Relaxed surfaces of FePt3 (Pm-3m)

Miller indices refer to the conventional cell with roughly a = 3.9 Å. A slab's termination, or an adsorbate's site, needn't be the most stable one. Unless it was free, the lattice is the bulk crystal's, which may come from another functional.

A (111) slab (8 Fe and 24 Pt atoms), relaxed in RPBE:
32
Lattice="5.5851 0 0 0 9.5958 0 0 0 21.0324" pbc="T T F"
Pt 1.376 2.416 7.114
Pt 4.209 2.416 7.114
Pt 0 4.779 7.12
Pt 1.417 7.214 7.114
Pt 4.168 7.214 7.114
Pt 2.793 9.577 7.12
Fe 2.793 4.79 7.204
Fe 0 9.588 7.204
Fe 0 3.181 9.296
Fe 2.793 7.979 9.296
Pt 1.399 0.781 9.398
Pt 4.187 0.781 9.398
Pt 2.793 3.174 9.393
Pt 1.394 5.579 9.398
Pt 4.191 5.579 9.398
Pt 0 7.972 9.393
Pt 0 1.546 11.64
Pt 1.394 3.939 11.635
Pt 4.191 3.939 11.635
Pt 2.793 6.344 11.64
Pt 1.399 8.736 11.635
Pt 4.187 8.736 11.635
Fe 2.793 1.539 11.736
Fe 0 6.337 11.736
Fe 2.793 4.728 13.829
Fe 0 9.526 13.829
Pt 1.417 2.304 13.918
Pt 4.168 2.304 13.918
Pt 0 4.739 13.913
Pt 1.376 7.102 13.918
Pt 4.209 7.102 13.918
Pt 2.793 9.537 13.913

A (111) slab with H added as an adsorbate (16 Fe, 1 H and 48 Pt atoms, net moment 0.3 μB), relaxed in RPBE with the first 32 atoms held:
65
Lattice="5.5851 9.5958 0 -5.5851 9.5958 0 0 0 21.0324" pbc="T T F"
Pt -1.376 2.416 5.864
Pt 1.376 2.416 5.864
Pt 0 4.779 5.87
Pt -4.168 7.214 5.864
Pt -1.417 7.214 5.864
Pt 1.417 7.214 5.864
Pt 4.168 7.214 5.864
Pt -2.793 9.577 5.87
Pt 2.793 9.577 5.87
Pt -1.376 12.012 5.864
Pt 1.376 12.012 5.864
Pt 0 14.374 5.87
Fe 0 9.588 5.954
Fe -2.793 14.386 5.954
Fe 2.793 14.386 5.954
Fe 0 19.183 5.954
Fe 0 3.181 8.046
Fe -2.793 7.979 8.046
Fe 2.793 7.979 8.046
Fe 0 12.776 8.046
Pt -1.394 5.579 8.148
Pt 1.394 5.579 8.148
Pt 0 7.972 8.143
Pt -4.187 10.377 8.148
Pt -1.399 10.377 8.148
Pt 1.399 10.377 8.148
Pt 4.187 10.377 8.148
Pt -2.793 12.77 8.143
Pt 2.793 12.77 8.143
Pt -1.394 15.175 8.148
Pt 1.394 15.175 8.148
Pt 0 17.568 8.143
Pt 0 1.543 10.386
Pt -1.39 3.939 10.391
Pt 1.39 3.939 10.391
Pt -2.785 6.341 10.398
Pt 2.785 6.341 10.398
Pt -4.186 8.732 10.38
Pt -1.397 8.727 10.39
Pt 1.397 8.727 10.39
Pt 4.186 8.732 10.38
Pt 0 11.135 10.388
Pt -1.396 13.531 10.381
Pt 1.396 13.531 10.381
Fe 0 6.333 10.505
Fe -2.792 11.133 10.478
Fe 2.792 11.133 10.478
Fe 0 15.93 10.479
Fe 0 9.532 12.576
Fe -2.772 14.308 12.572
Fe 2.772 14.308 12.572
Fe 0 19.117 12.576
Pt 0 4.713 12.713
Pt -1.395 7.113 12.719
Pt 1.395 7.113 12.719
Pt -2.798 9.535 12.655
Pt 2.798 9.535 12.655
Pt -4.17 11.891 12.662
Pt -1.418 11.894 12.663
Pt 1.418 11.894 12.663
Pt 4.17 11.891 12.662
Pt 0 14.331 12.657
Pt -1.372 16.695 12.663
Pt 1.372 16.695 12.663
H 0 6.325 13.693

A (111) slab with H added as an adsorbate (16 Fe, 1 H and 48 Pt atoms, net moment 0.1 μB), relaxed in RPBE with the first 32 atoms held:
65
Lattice="5.5851 9.5958 0 -5.5851 9.5958 0 0 0 21.0324" pbc="T T F"
Pt -1.376 2.416 5.864
Pt 1.376 2.416 5.864
Pt 0 4.779 5.87
Pt -4.168 7.214 5.864
Pt -1.417 7.214 5.864
Pt 1.417 7.214 5.864
Pt 4.168 7.214 5.864
Pt -2.793 9.577 5.87
Pt 2.793 9.577 5.87
Pt -1.376 12.012 5.864
Pt 1.376 12.012 5.864
Pt 0 14.374 5.87
Fe 0 9.588 5.954
Fe -2.793 14.386 5.954
Fe 2.793 14.386 5.954
Fe 0 19.183 5.954
Fe 0 3.181 8.046
Fe -2.793 7.979 8.046
Fe 2.793 7.979 8.046
Fe 0 12.776 8.046
Pt -1.394 5.579 8.148
Pt 1.394 5.579 8.148
Pt 0 7.972 8.143
Pt -4.187 10.377 8.148
Pt -1.399 10.377 8.148
Pt 1.399 10.377 8.148
Pt 4.187 10.377 8.148
Pt -2.793 12.77 8.143
Pt 2.793 12.77 8.143
Pt -1.394 15.175 8.148
Pt 1.394 15.175 8.148
Pt 0 17.568 8.143
Pt 0 1.538 10.387
Pt -1.394 3.931 10.383
Pt 1.394 3.931 10.383
Pt -2.779 6.338 10.406
Pt 2.779 6.338 10.406
Pt -4.184 8.729 10.38
Pt -1.397 8.724 10.39
Pt 1.397 8.724 10.39
Pt 4.184 8.729 10.38
Pt 0 11.13 10.389
Pt -1.394 13.531 10.381
Pt 1.394 13.531 10.381
Fe 0 6.335 10.504
Fe -2.792 11.129 10.48
Fe 2.792 11.129 10.48
Fe 0 15.928 10.478
Fe 0 9.546 12.571
Fe -2.783 14.309 12.578
Fe 2.783 14.309 12.578
Fe 0 19.111 12.577
Pt 0 4.706 12.661
Pt -1.396 7.081 12.728
Pt 1.396 7.081 12.728
Pt -2.804 9.535 12.655
Pt 2.804 9.535 12.655
Pt -4.168 11.889 12.664
Pt -1.418 11.891 12.664
Pt 1.418 11.891 12.664
Pt 4.168 11.889 12.664
Pt 0 14.327 12.656
Pt -1.372 16.692 12.661
Pt 1.372 16.692 12.661
H 0 7.352 13.798

A (111) slab with H added as an adsorbate (16 Fe, 1 H and 48 Pt atoms, net moment 0.2 μB), relaxed in RPBE with the first 32 atoms held:
65
Lattice="5.5851 9.5958 0 -5.5851 9.5958 0 0 0 21.0324" pbc="T T F"
Pt -1.376 2.416 5.864
Pt 1.376 2.416 5.864
Pt 0 4.779 5.87
Pt -4.168 7.214 5.864
Pt -1.417 7.214 5.864
Pt 1.417 7.214 5.864
Pt 4.168 7.214 5.864
Pt -2.793 9.577 5.87
Pt 2.793 9.577 5.87
Pt -1.376 12.012 5.864
Pt 1.376 12.012 5.864
Pt 0 14.374 5.87
Fe 0 9.588 5.954
Fe -2.793 14.386 5.954
Fe 2.793 14.386 5.954
Fe 0 19.183 5.954
Fe 0 3.181 8.046
Fe -2.793 7.979 8.046
Fe 2.793 7.979 8.046
Fe 0 12.776 8.046
Pt -1.394 5.579 8.148
Pt 1.394 5.579 8.148
Pt 0 7.972 8.143
Pt -4.187 10.377 8.148
Pt -1.399 10.377 8.148
Pt 1.399 10.377 8.148
Pt 4.187 10.377 8.148
Pt -2.793 12.77 8.143
Pt 2.793 12.77 8.143
Pt -1.394 15.175 8.148
Pt 1.394 15.175 8.148
Pt 0 17.568 8.143
Pt -0.002 1.53 10.391
Pt -1.387 3.929 10.38
Pt 1.402 3.94 10.384
Pt -2.785 6.337 10.392
Pt 2.833 6.335 10.414
Pt -4.179 8.731 10.384
Pt -1.391 8.732 10.382
Pt 1.415 8.723 10.381
Pt 4.207 8.704 10.405
Pt 0.005 11.132 10.388
Pt -1.388 13.524 10.385
Pt 1.399 13.525 10.385
Fe 0.012 6.333 10.479
Fe -2.788 11.129 10.48
Fe 2.801 11.122 10.479
Fe 0.01 15.922 10.479
Fe 0.008 9.517 12.574
Fe -2.8 14.313 12.58
Fe 2.803 14.315 12.576
Fe 0.003 19.115 12.582
Pt 0.004 4.732 12.657
Pt -1.371 7.097 12.662
Pt 1.371 7.095 12.665
Pt -2.787 9.533 12.657
Pt 2.789 9.541 12.658
Pt -4.163 11.893 12.66
Pt -1.414 11.892 12.664
Pt 1.42 11.895 12.661
Pt 4.173 11.894 12.664
Pt 0.012 14.328 12.654
Pt 1.388 16.683 12.659
Pt -1.388 16.708 12.782
H -1.097 16.557 14.322

A (111) slab with O added as an adsorbate (16 Fe, 1 O and 48 Pt atoms, net moment 0.7 μB), relaxed in RPBE with the first 32 atoms held:
65
Lattice="5.5851 9.5958 0 -5.5851 9.5958 0 0 0 21.0324" pbc="T T F"
Pt -1.376 2.416 5.864
Pt 1.376 2.416 5.864
Pt 0 4.779 5.87
Pt -4.168 7.214 5.864
Pt -1.417 7.214 5.864
Pt 1.417 7.214 5.864
Pt 4.168 7.214 5.864
Pt -2.793 9.577 5.87
Pt 2.793 9.577 5.87
Pt -1.376 12.012 5.864
Pt 1.376 12.012 5.864
Pt 0 14.374 5.87
Fe 0 9.588 5.954
Fe -2.793 14.386 5.954
Fe 2.793 14.386 5.954
Fe 0 19.183 5.954
Fe 0 3.181 8.046
Fe -2.793 7.979 8.046
Fe 2.793 7.979 8.046
Fe 0 12.776 8.046
Pt -1.394 5.579 8.148
Pt 1.394 5.579 8.148
Pt 0 7.972 8.143
Pt -4.187 10.377 8.148
Pt -1.399 10.377 8.148
Pt 1.399 10.377 8.148
Pt 4.187 10.377 8.148
Pt -2.793 12.77 8.143
Pt 2.793 12.77 8.143
Pt -1.394 15.175 8.148
Pt 1.394 15.175 8.148
Pt 0 17.568 8.143
Pt 0 1.544 10.386
Pt -1.394 3.932 10.379
Pt 1.394 3.932 10.379
Pt -2.764 6.335 10.415
Pt 2.764 6.335 10.415
Pt -4.185 8.726 10.372
Pt -1.397 8.734 10.384
Pt 1.397 8.734 10.384
Pt 4.185 8.726 10.372
Pt 0 11.132 10.395
Pt -1.393 13.534 10.381
Pt 1.393 13.534 10.381
Fe 0 6.334 10.469
Fe -2.79 11.134 10.471
Fe 2.79 11.134 10.471
Fe 0 15.924 10.467
Pt 0 4.715 12.648
Pt -2.849 9.559 12.634
Pt 2.849 9.559 12.634
Fe -2.789 14.329 12.582
Fe 2.789 14.329 12.582
Fe 0 19.112 12.58
Pt -1.46 7.071 12.693
Pt 1.46 7.071 12.693
Fe 0 9.553 12.676
Pt -4.173 11.912 12.666
Pt -1.421 11.899 12.661
Pt 1.421 11.899 12.661
Pt 4.173 11.912 12.666
Pt 0 14.32 12.662
Pt -1.346 16.693 12.657
Pt 1.346 16.693 12.657
O 0 8.095 13.847
